Relaxed structures from a DFT study of these cases:
- an O vacancy with added 2 H near the interface of amorphous Al2O3 on amorphous InGaZn4O7
- an O vacancy near the interface of amorphous Al2O3 on amorphous InGaZn4O7

They can include metastable forms and reference structures, such as a clean host or a free molecule. Learned potentials proposed many of the starting structures, and made any amorphous part.

A periodic cell (Al52Ga11H2In11O154Zn44, charge +2), relaxed in r2SCAN:
274
Lattice="11 0 0 0 11 0 0 0 25.5228" pbc="T T T"
O 2.175 0.296 0
Al 3.617 1.328 0.046
Zn 3.541 4.342 0.058
Zn 0.55 1.297 0.217
O 5.486 3.827 0.169
O 8.57 7.744 0.196
Al 10.685 4.537 0.359
Zn 2.263 6.94 0.368
Zn 10.523 7.872 0.448
Zn 5.095 8.635 0.409
Ga 6.641 0.49 0.517
O 7.005 9.72 0.586
In 7.579 5.818 0.682
O 3.205 8.817 0.786
Zn 8.599 2.32 1.396
O 2.986 5.574 1.438
O 6.018 7.198 1.452
O 3.93 1.881 1.696
O 10.405 1.569 1.828
O 6.86 1.38 2.108
O 7.745 3.995 2.059
O 0.867 7.6 2.086
In 7.742 8.457 2.142
O 10.84 4.456 2.151
In 5.685 3.203 2.264
Zn 4.444 6.527 2.37
Zn 1.338 5.691 2.561
O 8.704 6.609 2.582
Zn 2.349 8.905 2.605
Zn 10.671 10.903 2.76
Ga 3.037 0.973 3.041
O 9.531 9.365 2.981
O 1.652 10.696 3.011
Zn 0.317 2.77 3.18
O 4.857 4.89 3.31
Zn 10.479 7.683 3.506
In 8.934 4.819 3.632
O 3.79 7.931 3.604
O 6.955 9.628 3.655
O 4.388 -0.001 3.816
Zn 6.305 0.658 3.842
O 2.147 2.438 3.822
O 5.465 2.537 4.372
O 1.934 5.491 4.431
Zn 5.244 9.016 4.395
Ga 8.645 10.057 4.616
O 10.189 3.394 4.721
In 3.42 3.872 4.652
O 10.28 0.208 4.776
Zn 5.74 5.783 4.786
O 0.929 8.435 4.828
O 9.937 6.369 5.046
Zn 2.592 7.318 5.04
Zn 1.061 10.396 5.053
O 7.675 0.508 5.336
O 7.558 5.041 5.26
O 6.358 7.417 5.513
Zn 4.28 0.568 5.684
In 0.362 4.875 5.734
Zn 9.419 1.635 5.889
Ga 8.131 6.896 5.879
O 8.895 8.715 5.873
O 2.408 0.278 6.14
O 4.636 4.72 6.077
In 6.434 3.302 6.157
O 5.08 9.8 6.191
O 1.819 3.632 6.638
In 10.774 8.028 6.564
O 3.233 7.766 6.801
Zn 6.634 10.887 6.874
O 5.375 1.539 7.002
Zn 1.499 1.709 6.956
O 8.194 2.542 7.14
Zn 5.259 8.131 7.115
Zn 2.803 9.657 7.346
O 0.572 6.221 7.409
O 10.696 1.544 7.571
O 0.804 9.454 7.599
O 8.696 6.895 7.715
Zn 4.667 5.199 7.953
O 6.234 4.119 8.207
Zn 2.313 6.879 8.223
Zn 4.223 1.29 8.525
Zn 9.7 2.949 8.52
Ga 1.956 3.918 8.485
O 5.594 6.86 8.49
O 6.813 9.917 8.502
Zn 0.03 10.902 8.578
Zn 6.994 2.421 8.745
Zn 7.285 5.7 8.807
O 3.805 10.418 8.842
O 2.548 2.203 8.863
Zn 10.231 5.804 8.885
In 8.275 8.577 8.98
O 3.106 5.187 9.112
O 0.373 4.057 9.392
O 8.781 4.561 9.355
O 9.486 10.164 9.636
O 5.66 1.551 9.911
O 2.449 7.742 9.89
O 8.57 2.14 10.074
Zn 5.674 10.401 10.065
O 10.502 7.168 10.233
O 1.079 0.06 10.258
Zn 5.51 7.393 10.347
O 7.523 7.21 10.366
In 2.787 9.732 10.56
Ga 8.495 0.416 10.656
In 2.093 1.812 10.896
Ga 8.366 3.806 11.083
Ga 1.124 7.307 11.052
O 4.73 9 11.112
Zn 3.474 5.25 11.178
Ga 5.364 2.656 11.328
Zn 0.274 4.498 11.324
Zn 10.74 9.929 11.294
O 6.568 4.059 11.409
O 7.095 10.589 11.425
O 3.654 3.315 11.578
Zn 8.992 7.051 11.626
O 3.482 0.472 11.683
O 9.5 5.075 11.887
O 4.899 6.334 11.907
O 1.638 5.766 12.047
O 1.262 8.872 12.024
O 0.621 2.717 12.087
O 9.629 0.34 12.159
O 9.5 8.692 12.544
Zn 6.426 5.562 12.784
Zn 4.461 8.232 12.831
Ga 10.11 1.922 12.936
O 8.466 2.744 12.878
Zn 8.079 9.912 12.928
Al 4.2 0.55 13.249
O 5.541 1.841 13.154
Zn 0.094 8.669 13.648
O 7.893 6.49 13.725
Zn 9.541 5.456 13.83
Al 1.861 5.997 13.939
O 3.078 7.284 13.906
Zn 1.401 2.886 14.039
Zn 4.346 3.348 13.979
O 4.501 10.066 14.03
Ga 7.127 2.562 14.1
O 3.043 1.514 14.248
O 2.748 4.381 14.216
O 0.183 6.805 14.204
O 6.227 4.202 14.342
O 0.052 1.407 14.371
O 10.669 4.044 14.404
O 5.675 7.909 14.61
H 0.813 9.768 14.587
O 7.302 10.156 14.678
H 2.782 1.069 15.073
Al 7.443 7.435 15.198
Al 4.12 7.292 15.277
Al 5.664 9.709 15.303
Al 0.219 0.097 15.432
O 7.696 1.749 15.688
O 1.745 5.897 15.899
O 9.032 7.857 15.946
Al 8.033 0.047 16
O 4.367 5.701 16.05
Al 0.172 6.74 16.016
O 4.615 3.221 16.103
Al 10.786 3.861 16.127
Al 2.887 4.421 16.139
Al 5.984 4.699 16.093
O 9.71 10.508 16.088
O 1.506 3.217 16.233
O 6.871 6.296 16.419
O 5.33 0.092 16.553
O 1.299 0.464 16.662
O 10.109 5.474 16.669
O 3.504 8.081 16.711
O 6.432 8.832 16.777
O 7.485 4.063 16.924
O 0.478 8.281 16.914
Al 9.823 8.981 17
Al 4.892 1.761 17.112
O 9.901 2.802 17.164
Al 1.669 1.933 17.468
Al 8.026 2.447 17.486
Al 8.522 5.371 17.566
Al 3.589 6.356 17.718
Al 2.085 8.598 17.721
O 7.713 10.974 17.759
O 3.34 1.522 17.937
O 3.079 4.647 17.94
Al 6.462 7.426 17.965
Al 6.088 10.191 18.038
O 6.208 2.318 18.185
O 5.115 6.41 18.574
O 7.822 6.564 18.7
O 2.367 7.149 18.664
O 9.514 9.366 18.692
O 2.259 9.991 18.758
O 1.113 2.827 18.882
O 8.843 1.832 19.043
Al 10.232 3.017 19.082
O 9.18 4.497 19.075
O 5.933 8.764 19.138
Al 3.357 0.303 19.244
O 5.118 0.115 19.335
Al 8.956 0.079 19.265
Al 2.529 4.094 19.541
Al 5.793 3.021 19.738
O 3.981 3.039 20.109
O 6.518 4.594 20.121
O 1.146 5.218 20.057
Al 10.012 8.419 20.094
O 10.69 0.205 20.241
Al 8.257 5.531 20.21
Al 5.254 5.813 20.24
O 0.735 8.369 20.175
Al 1.97 6.925 20.372
Al 1.19 10.086 20.412
O 9.458 6.87 20.533
Al 5.018 8.565 20.642
O 7.757 10.75 20.557
O 3.582 5.508 20.657
O 2.458 0.343 20.769
Al 6.115 0.285 20.914
O 10.55 2.982 20.918
O 3.288 8.276 21
O 5.941 2.014 21.169
O 5.867 7.107 21.265
Al 0.556 4.329 21.436
O 9.495 9.12 21.643
Al 10.749 1.383 21.663
O 5.279 9.931 21.683
Al 4.296 2.582 21.865
O 2.179 3.722 22.033
O 8.35 5.506 22.069
O 1.812 6.58 22.157
Al 9.032 7.249 22.232
Al 8.411 10.434 22.234
O 0.938 10.034 22.357
O 9.229 1.089 22.501
Al 3.272 5.284 22.534
Al 2.35 0.272 22.575
O 3.967 1.093 22.755
O 4.726 4.05 22.812
Al 2.961 8.024 22.779
O 1.072 1.574 22.919
O 6.836 0.271 22.985
O 10.769 4.765 22.974
O 7.636 7.893 23.052
O 4.197 6.783 23.189
Al 5.971 7.182 23.152
O 10.435 7.461 23.315
O 7.545 3.334 23.413
Al 8.945 4.532 23.375
Al 10.626 9.276 23.402
Al 5.058 10.518 23.41
Al 7.9 1.615 23.546
O 3.245 9.808 23.499
Al 0.807 6.309 23.685
Al 1.637 3.214 23.769
O 8.975 9.921 23.899
Al 6.035 4.174 24.026
O 2.262 5.041 24.096
O 5.745 8.835 24.117
O 1.921 7.832 24.24
O 6.527 5.837 24.257
Al 7.711 8.871 24.578
O 3.032 2.696 24.724
Al 2.117 9.548 25.027
O 5.043 0.384 25.092
O 0.397 3.119 25.111
O 0.298 9.521 25.108
O 9.071 4.692 25.151
O 8.027 1.435 25.272
O 0.344 6.106 25.451

A periodic cell (Al52Ga11H2In11O154Zn44, charge +3, net moment 1 μB), relaxed in r2SCAN:
274
Lattice="11 0 0 0 11 0 0 0 25.5228" pbc="T T T"
O 2.207 0.315 0.031
Al 3.651 1.341 0.059
Zn 3.568 4.35 0.087
Zn 0.581 1.321 0.239
O 5.507 3.836 0.19
O 8.603 7.766 0.21
Al 10.701 4.564 0.359
Zn 2.3 6.932 0.352
Zn 5.12 8.645 0.402
Ga 6.662 0.498 0.52
Zn 10.546 7.892 0.509
O 7.035 9.73 0.582
In 7.596 5.832 0.696
O 3.233 8.818 0.798
Zn 8.617 2.333 1.399
O 3.003 5.586 1.458
O 6.034 7.213 1.457
O 3.955 1.894 1.708
O 10.418 1.575 1.837
O 6.881 1.38 2.117
O 7.754 3.997 2.073
O 0.876 7.614 2.108
In 7.755 8.473 2.147
O 10.85 4.476 2.155
In 5.702 3.203 2.284
Zn 4.473 6.524 2.381
Zn 1.349 5.709 2.567
O 8.704 6.618 2.591
Zn 2.369 8.902 2.618
Zn 10.681 10.909 2.772
Ga 3.039 0.974 3.033
O 9.542 9.367 3.008
O 1.659 10.694 3.02
Zn 0.319 2.788 3.18
O 4.878 4.889 3.339
Zn 10.492 7.683 3.526
In 8.931 4.829 3.641
O 3.803 7.918 3.619
O 6.966 9.622 3.687
Zn 6.327 0.63 3.83
O 2.151 2.444 3.811
O 4.399 10.991 3.791
O 5.464 2.5 4.393
O 1.937 5.506 4.443
Zn 5.24 9.011 4.407
In 3.404 3.886 4.648
Ga 8.666 10.044 4.645
O 10.179 3.397 4.726
O 10.286 0.207 4.793
Zn 5.721 5.816 4.833
O 0.956 8.431 4.839
O 9.932 6.377 5.056
Zn 2.621 7.322 5.071
Zn 1.077 10.395 5.066
O 7.545 5.052 5.267
O 7.684 0.493 5.37
Zn 4.302 0.642 5.636
O 6.355 7.439 5.58
In 0.357 4.882 5.732
Zn 9.415 1.631 5.899
Ga 8.132 6.892 5.902
O 8.905 8.714 5.919
O 2.438 0.314 6.114
In 6.432 3.306 6.15
O 4.634 4.695 6.085
O 5.007 9.823 6.176
O 1.807 3.635 6.627
In 10.797 8.033 6.571
O 3.287 7.762 6.835
Zn 1.482 1.71 6.931
Zn 6.602 10.862 6.869
O 5.396 1.527 7.023
O 8.183 2.546 7.149
Zn 5.327 8.215 7.215
Zn 2.855 9.679 7.295
O 0.574 6.225 7.412
O 10.678 1.548 7.554
O 0.845 9.486 7.551
O 8.677 6.85 7.733
Zn 4.638 5.176 7.955
O 6.224 4.111 8.214
Zn 2.322 6.867 8.225
O 6.645 9.663 8.387
Zn 4.21 1.283 8.524
Zn 9.694 2.943 8.539
Ga 1.932 3.904 8.477
O 5.571 6.812 8.505
Zn 0.015 10.891 8.541
Zn 6.981 2.415 8.748
O 2.519 2.176 8.822
Zn 7.261 5.68 8.836
Zn 10.211 5.789 8.875
O 3.808 10.402 8.854
In 8.261 8.535 8.986
O 3.084 5.162 9.112
O 0.338 4.041 9.371
O 8.752 4.547 9.382
O 9.424 10.174 9.547
O 5.654 1.535 9.904
O 2.413 7.694 9.906
Zn 5.607 10.327 10.027
O 8.546 2.127 10.084
O 1.03 0.019 10.233
O 10.471 7.176 10.203
O 7.484 7.172 10.366
Zn 5.467 7.348 10.369
In 2.742 9.691 10.545
Ga 8.46 0.394 10.627
In 2.069 1.767 10.848
Ga 8.336 3.783 11.114
Ga 1.081 7.268 11.072
O 4.676 8.946 11.129
Zn 3.41 5.223 11.211
Ga 5.31 2.648 11.312
Zn 0.215 4.443 11.322
Zn 10.698 9.877 11.257
O 7.074 10.481 11.318
O 3.591 3.28 11.524
O 6.545 4.022 11.46
O 3.464 0.438 11.633
Zn 8.971 7.028 11.598
O 9.454 5.072 11.898
O 4.86 6.29 11.918
O 0.576 2.644 12.024
O 1.558 5.707 12.038
O 1.243 8.853 12.007
O 9.562 0.272 12.134
O 9.494 8.665 12.479
Zn 6.406 5.587 12.826
Zn 4.303 8.145 12.828
Ga 10.119 1.805 12.904
O 8.512 2.73 12.925
Zn 8.02 9.816 12.875
O 5.488 1.818 13.126
Al 4.159 0.504 13.209
Zn 0.081 8.759 13.666
Zn 9.555 5.566 13.807
O 7.861 6.546 13.766
Zn 1.455 2.843 13.924
O 2.952 7.158 13.897
Ga 7.082 2.542 14.042
Zn 4.347 3.316 14.038
Al 1.671 5.864 13.975
O 4.4 10.013 14.003
O 3.009 1.458 14.22
O 0.107 6.886 14.205
O 6.212 4.192 14.336
O 0.005 4.318 14.263
O 2.754 4.333 14.254
O 0.107 1.417 14.356
H 0.625 9.837 14.634
O 7.194 9.952 14.616
O 5.555 7.827 14.656
H 2.592 0.905 14.896
Al 3.994 7.2 15.258
Al 7.441 7.525 15.25
Al 5.527 9.585 15.277
O 7.422 1.637 15.628
O 1.63 5.861 15.926
Al 10.562 1.052 15.959
Al 10.83 3.94 15.971
Al 0.046 6.812 16.012
O 9.113 7.894 15.967
O 9.494 10.651 16.002
Al 7.752 10.924 15.982
O 4.604 3.189 16.11
Al 5.967 4.682 16.085
O 4.335 5.661 16.084
Al 2.835 4.412 16.169
O 1.472 3.195 16.286
O 9.764 2.604 16.449
O 6.918 6.275 16.428
O 5.31 0.004 16.542
O 10.022 5.429 16.586
O 3.495 8.054 16.707
O 6.513 8.808 16.761
O 7.461 4.014 16.906
O 0.496 8.308 16.923
Al 9.922 9.161 16.886
O 0.755 0.627 17.086
Al 4.87 1.715 17.082
Al 7.958 2.361 17.343
Al 8.458 5.366 17.509
Al 1.638 1.99 17.597
Al 2.083 8.581 17.723
O 7.641 0.044 17.78
Al 3.596 6.346 17.751
O 3.3 1.464 17.899
O 3.055 4.645 17.975
Al 6.477 7.411 17.974
Al 6.074 10.179 18.064
O 6.183 2.283 18.168
O 5.131 6.397 18.582
O 9.562 9.454 18.613
O 7.832 6.548 18.704
O 2.384 7.157 18.697
O 2.265 9.982 18.741
O 9.061 1.869 18.766
O 1.061 2.93 18.959
O 9.212 4.477 19.014
O 5.932 8.751 19.131
Al 9.009 0.132 19.215
Al 3.349 0.277 19.245
O 5.105 0.106 19.34
Al 10.272 3.078 19.298
Al 2.547 4.175 19.62
Al 5.772 3.028 19.703
Al 9.986 8.424 19.998
O 3.965 3.035 20.11
O 6.536 4.582 20.094
O 1.133 5.274 20.109
Al 8.299 5.528 20.182
O 0.714 8.414 20.178
O 10.684 0.282 20.274
Al 5.283 5.809 20.253
Al 1.937 6.989 20.397
Al 1.148 10.13 20.402
O 9.523 6.848 20.485
O 7.796 10.902 20.514
O 3.609 5.499 20.676
Al 5.024 8.566 20.65
O 2.446 0.347 20.765
Al 6.13 0.314 20.907
O 3.294 8.294 21.018
O 5.954 2.041 21.146
O 10.527 3.033 21.061
O 5.879 7.112 21.272
Al 0.566 4.408 21.511
O 9.38 9.108 21.517
Al 10.788 1.388 21.744
O 5.324 9.936 21.674
Al 4.335 2.591 21.863
O 8.371 5.525 22.031
O 2.174 3.766 22.057
O 1.833 6.604 22.18
Al 9.056 7.301 22.176
Al 8.44 10.475 22.19
O 0.894 10.094 22.369
O 9.255 1.11 22.535
Al 2.373 0.282 22.576
Al 3.292 5.304 22.56
O 3.997 1.096 22.733
O 4.741 4.059 22.82
Al 2.986 8.039 22.799
O 6.859 0.296 22.964
O 1.125 1.597 22.958
O 10.764 4.849 23.023
O 7.668 7.861 23.079
O 4.22 6.8 23.208
Al 6 7.186 23.161
O 10.458 7.526 23.276
O 7.556 3.356 23.418
Al 8.93 4.588 23.384
Al 5.089 10.531 23.402
Al 10.666 9.31 23.474
O 3.252 9.829 23.499
Al 7.915 1.637 23.555
Al 0.801 6.359 23.698
Al 1.681 3.235 23.8
O 9.001 9.925 23.854
Al 6.045 4.177 24.043
O 2.29 5.068 24.127
O 5.77 8.853 24.109
O 6.549 5.836 24.266
O 1.928 7.869 24.251
Al 7.748 8.876 24.569
O 3.079 2.709 24.73
O 5.069 0.398 25.086
O 0.432 3.145 25.127
Al 2.145 9.57 25.058
O 9.08 4.709 25.165
O 0.321 9.551 25.161
O 8.042 1.448 25.277
O 0.353 6.142 25.461

A periodic cell (Al52Ga11H2In11O154Zn44, charge +2), relaxed in r2SCAN:
274
Lattice="11 0 0 0 11 0 0 0 25.5228" pbc="T T T"
O 2.202 0.326 -0.001
Al 3.651 1.347 0.05
Zn 3.561 4.358 0.087
Zn 0.584 1.334 0.237
O 5.5 3.831 0.186
O 8.605 7.764 0.203
Al 10.695 4.566 0.353
Zn 2.27 6.955 0.377
Zn 5.119 8.639 0.394
Ga 6.656 0.491 0.526
Zn 10.539 7.894 0.536
O 7.035 9.724 0.567
In 7.594 5.823 0.702
O 3.233 8.833 0.795
Zn 8.612 2.316 1.41
O 2.994 5.592 1.448
O 6.022 7.206 1.441
O 3.952 1.882 1.702
O 10.418 1.568 1.825
O 6.878 1.366 2.121
O 7.757 3.983 2.066
O 10.852 4.465 2.143
O 0.883 7.603 2.114
In 7.751 8.46 2.139
In 5.705 3.197 2.284
Zn 4.465 6.525 2.385
Zn 1.351 5.687 2.576
O 8.68 6.593 2.571
Zn 2.377 8.906 2.622
Zn 10.671 10.897 2.756
Ga 3.042 0.967 3.037
O 9.544 9.348 2.98
O 1.653 10.69 3.003
Zn 0.318 2.774 3.181
O 4.86 4.882 3.319
Zn 10.496 7.683 3.548
In 8.931 4.813 3.644
O 3.794 7.919 3.617
O 6.964 9.623 3.652
O 2.151 2.434 3.803
O 4.388 10.99 3.809
Zn 6.304 0.65 3.861
O 5.489 2.527 4.372
O 1.942 5.475 4.44
Zn 5.266 8.983 4.406
Ga 8.644 10.043 4.625
O 10.185 3.38 4.715
In 3.42 3.849 4.66
O 10.269 0.198 4.769
Zn 5.735 5.761 4.815
O 0.926 8.42 4.858
O 9.936 6.347 5.032
Zn 1.044 10.379 5.046
Zn 2.594 7.303 5.055
O 7.556 5.022 5.275
O 7.669 0.48 5.365
O 6.354 7.406 5.518
Zn 4.255 0.531 5.684
In 0.365 4.845 5.73
Zn 9.414 1.595 5.929
Ga 8.126 6.878 5.88
O 8.9 8.693 5.87
O 2.386 0.246 6.134
O 4.635 4.682 6.087
In 6.435 3.27 6.178
O 5.067 9.779 6.178
O 1.806 3.582 6.635
In 10.769 8.001 6.599
O 3.216 7.744 6.816
Zn 6.608 10.868 6.894
O 5.351 1.513 6.987
Zn 1.473 1.654 6.986
Zn 5.248 8.138 7.148
O 8.196 2.518 7.168
Zn 2.767 9.628 7.346
O 0.576 6.178 7.395
O 10.678 1.477 7.605
O 0.787 9.424 7.641
O 8.704 6.87 7.708
Zn 4.647 5.154 7.963
O 6.23 4.092 8.222
Zn 2.31 6.838 8.239
Zn 4.226 1.254 8.525
Ga 1.942 3.869 8.484
O 5.547 6.818 8.475
O 6.716 9.834 8.494
Zn 9.709 2.892 8.572
Zn 10.995 10.841 8.66
O 2.526 2.144 8.848
Zn 7.027 2.419 8.788
Zn 7.275 5.67 8.811
O 3.778 10.388 8.83
Zn 10.229 5.737 8.854
In 8.243 8.564 8.959
O 3.089 5.13 9.12
O 0.355 3.997 9.389
O 8.77 4.524 9.39
O 9.412 10.15 9.629
O 5.654 1.557 9.9
O 2.479 7.657 9.922
O 8.575 2.111 10.142
Zn 5.664 10.385 10.107
O 10.566 7.114 10.157
O 7.473 7.147 10.295
Zn 5.457 7.346 10.328
O 1.028 10.974 10.341
In 2.783 9.677 10.541
Ga 8.489 0.37 10.714
In 2.076 1.741 10.87
Ga 8.369 3.789 11.137
Ga 1.126 7.258 11.081
O 4.728 8.954 11.119
Zn 3.425 5.238 11.211
Ga 5.33 2.669 11.306
Zn 0.225 4.456 11.326
O 6.574 4.034 11.482
Zn 9.014 7.028 11.455
Zn 10.722 9.803 11.497
O 7.036 10.639 11.494
O 3.527 0.448 11.612
O 3.615 3.298 11.569
O 9.471 5.104 11.92
O 4.876 6.307 11.941
O 1.367 8.824 12.035
O 0.61 2.663 12.051
O 1.58 5.701 12.062
O 9.605 0.269 12.216
O 9.431 8.611 12.364
Zn 6.462 5.624 12.823
Zn 4.452 8.155 12.837
Ga 10.151 1.819 12.923
O 8.555 2.764 12.949
Zn 8.024 9.713 12.891
O 5.501 1.861 13.144
Al 4.201 0.535 13.198
Zn 9.631 5.851 13.756
O 7.84 6.605 13.814
Zn 1.519 2.85 13.922
O 2.877 7.242 13.914
Ga 7.108 2.569 14.032
Zn 4.384 3.384 13.977
Al 1.61 5.806 14
Zn 1.335 8.744 13.97
O 4.462 10.036 13.971
O 2.998 1.417 14.21
O 0.108 4.47 14.245
O 6.232 4.217 14.337
O 2.789 4.357 14.274
O 0.208 7.038 14.257
O 0.138 1.49 14.393
H 2.476 0.756 14.699
O 5.501 7.829 14.657
O 7.224 9.839 14.681
H 1.455 9.963 14.894
Al 3.954 7.206 15.268
Al 7.433 7.597 15.275
Al 5.507 9.59 15.303
O 7.437 1.627 15.61
Al 10.838 3.977 15.923
Al 10.576 1.091 15.977
O 1.679 5.887 15.974
Al 0.085 6.835 16.039
O 9.076 7.913 16.047
O 9.545 10.66 15.965
Al 7.801 10.921 15.956
O 4.592 3.21 16.097
Al 5.977 4.719 16.072
O 4.341 5.681 16.091
Al 2.872 4.403 16.183
O 1.47 3.223 16.291
O 9.754 2.654 16.413
O 6.915 6.304 16.438
O 5.29 0.015 16.541
O 10.036 5.457 16.57
O 3.484 8.074 16.714
O 6.423 8.792 16.784
O 7.46 4.041 16.895
Al 9.925 9.18 16.895
O 0.491 8.324 16.96
Al 4.859 1.726 17.056
O 0.689 0.686 17.187
Al 7.966 2.393 17.309
Al 8.458 5.407 17.48
Al 1.638 2.028 17.609
Al 2.084 8.606 17.73
O 7.653 0.007 17.751
Al 3.579 6.355 17.754
O 3.297 1.485 17.899
O 3.075 4.646 17.994
Al 6.464 7.417 17.989
O 6.186 2.283 18.143
Al 6.069 10.181 18.055
O 5.111 6.423 18.598
O 9.578 9.477 18.622
O 9.063 1.879 18.731
O 7.826 6.558 18.711
O 2.379 7.177 18.705
O 2.263 10.003 18.747
O 1.071 2.962 18.979
O 9.214 4.49 18.991
Al 9.014 0.145 19.201
Al 3.348 0.299 19.245
O 5.96 8.768 19.159
O 5.103 0.116 19.334
Al 10.271 3.092 19.281
Al 2.546 4.186 19.638
Al 5.77 3.025 19.682
Al 9.986 8.428 19.992
O 3.966 3.032 20.113
O 6.53 4.58 20.079
O 1.13 5.301 20.11
Al 8.304 5.532 20.168
O 0.713 8.435 20.19
O 10.68 0.304 20.282
Al 5.281 5.808 20.255
Al 1.929 7.009 20.402
Al 1.141 10.152 20.401
O 9.54 6.845 20.479
O 7.804 10.931 20.504
O 3.611 5.496 20.684
Al 5.031 8.566 20.656
O 2.446 0.358 20.769
Al 6.133 0.315 20.894
O 10.507 3.052 21.05
O 3.301 8.296 21.023
O 5.962 2.043 21.133
O 5.878 7.108 21.279
Al 0.549 4.428 21.501
O 9.351 9.107 21.497
Al 10.782 1.413 21.742
O 5.327 9.944 21.67
Al 4.352 2.589 21.857
O 2.156 3.782 22.043
O 8.363 5.53 22.016
O 1.834 6.618 22.182
Al 9.055 7.309 22.166
Al 8.446 10.489 22.18
O 0.887 10.106 22.379
O 9.256 1.123 22.541
Al 2.37 0.29 22.579
Al 3.286 5.307 22.558
O 3.999 1.101 22.732
O 4.736 4.057 22.819
Al 2.989 8.04 22.803
O 1.123 1.612 22.947
O 6.863 0.299 22.959
O 10.751 4.866 23.015
O 7.67 7.853 23.084
O 4.219 6.797 23.213
Al 6 7.182 23.163
O 10.46 7.539 23.264
O 7.549 3.358 23.413
Al 8.917 4.599 23.377
Al 5.092 10.533 23.398
Al 10.672 9.315 23.49
O 3.253 9.832 23.493
Al 7.912 1.641 23.559
Al 0.798 6.368 23.698
Al 1.678 3.245 23.791
O 9.005 9.927 23.844
Al 6.039 4.175 24.044
O 2.28 5.07 24.119
O 5.766 8.852 24.098
O 6.551 5.83 24.262
O 1.928 7.874 24.255
Al 7.754 8.875 24.564
O 3.074 2.718 24.726
O 5.069 0.4 25.079
O 0.426 3.151 25.112
Al 2.146 9.576 25.056
O 9.075 4.712 25.155
O 0.321 9.549 25.175
O 8.034 1.445 25.278
O 0.342 6.148 25.456
